Relaxed crystal structures

CdIn2O2Br4 (P21/c), relaxed in r2SCAN+rVV10:
{"group": "P2_1/c", "cell": {"a": 15.299, "b": 4.03, "c": 7.186, "beta": 91.55}, "sites": [["Cd", "2b", 0.5, 0, 0], ["In", "4e", 0.0657, 0.2512, 0.1288], ["O", "4e", 0.0216, 0.7513, 0.1262], ["Br", "4e", 0.1938, 0.2115, 0.386], ["Br", "4e", 0.401, 0.5084, 0.1612]]}

Cd5In6Al4S20 (I-4), relaxed in r2SCAN+rVV10:
{"group": "I-4", "cell": {"a": 12.405, "c": 10.91}, "sites": [["Cd", "2a", 0, 0, 0], ["Cd", "8g", 0.402, 0.8018, 0.0018], ["In", "2b", 0, 0, 0.5], ["Al", "8g", 0.3983, 0.8002, 0.4978], ["In", "8g", 0.0989, 0.205, 0.2468], ["In", "2d", 0, 0.5, 0.75], ["S", "8g", 0.165, 0.0484, 0.1273], ["S", "8g", 0.5668, 0.8442, 0.1304], ["S", "8g", 0.9685, 0.6422, 0.1231], ["S", "8g", 0.3562, 0.4383, 0.1394], ["S", "8g", 0.7646, 0.2475, 0.1255]]}

NaLi3Cd2In4S10 (P21), relaxed in r2SCAN+rVV10:
{"group": "P2_1", "cell": {"a": 8.242, "b": 6.59, "c": 17.644, "beta": 96.54}, "sites": [["Cd", "2a", 0.016, 0.5021, 0.0706], ["Cd", "2a", 0.5168, 0.5, 0.0672], ["In", "2a", 0.276, 0.0004, 0.1325], ["Li", "2a", 0.784, -0.0021, 0.1333], ["In", "2a", 0.8272, 0.4998, 0.2674], ["Li", "2a", 0.317, 0.4941, 0.2687], ["In", "2a", 0.0863, -0.0019, 0.3315], ["Na", "2a", 0.5855, -0.0078, 0.337], ["In", "2a", 0.6243, 0.4954, 0.4688], ["Li", "2a", 0.1095, 0.4959, 0.4642], ["S", "2a", 0.0113, 0.8873, 0.0672], ["S", "2a", 0.5165, 0.8863, 0.0714], ["S", "2a", 0.2848, 0.375, 0.1376], ["S", "2a", 0.7818, 0.3649, 0.1365], ["S", "2a", 0.8306, 0.8739, 0.2625], ["S", "2a", 0.3064, 0.8617, 0.2631], ["S", "2a", 0.0873, 0.3741, 0.3335], ["S", "2a", 0.5893, 0.402, 0.3326], ["S", "2a", 0.6252, 0.8686, 0.4825], ["S", "2a", 0.114, 0.8689, 0.4648]]}

CsCdInS3 (C2/c), relaxed in r2SCAN+rVV10:
{"group": "C2/c", "cell": {"a": 11.305, "b": 11.305, "c": 22.191, "beta": 97.25}, "sites": [["Cs", "8f", 0.9185, 0.1878, 0.423], ["Cs", "8f", 0.668, 0.9374, 0.423], ["Cd", "4e", 0, 0.0619, 0.25], ["Cd", "4e", 0, 0.5643, 0.25], ["Cd", "8f", 0.2488, 0.8131, 0.25], ["In", "8f", 0.0324, 0.8127, 0.3791], ["In", "8f", 0.2822, 0.0627, 0.3787], ["S", "8f", 0.8862, 0.9444, 0.3208], ["S", "8f", 0.1496, 0.681, 0.3208], ["S", "8f", 0.1362, 0.1942, 0.3205], ["S", "8f", 0.3993, 0.9312, 0.3204], ["S", "8f", 0.1741, 0.9377, 0.4461], ["S", "8f", 0.9239, 0.6876, 0.4461]]}

CdInF3 (Pnma), relaxed in r2SCAN+rVV10:
{"group": "Pnma", "cell": {"a": 6.009, "b": 8.728, "c": 6.332}, "sites": [["Cd", "4b", 0, 0, 0.5], ["In", "4c", -0.0327, 0.25, 0.9816], ["F", "4c", 0.5631, 0.25, 0.0417], ["F", "8d", 0.2888, 0.0463, 0.7178]]}

CdInF3 (P4/nmm), relaxed in r2SCAN+rVV10:
{"group": "P4/nmm", "origin": 2, "cell": {"a": 3.824, "c": 10.346}, "sites": [["Cd", "2c", 0.25, 0.25, 0.1285], ["In", "2c", 0.25, 0.25, 0.6035], ["F", "2a", 0.75, 0.25, 0], ["F", "4f", 0.75, 0.25, 0.2594]]}
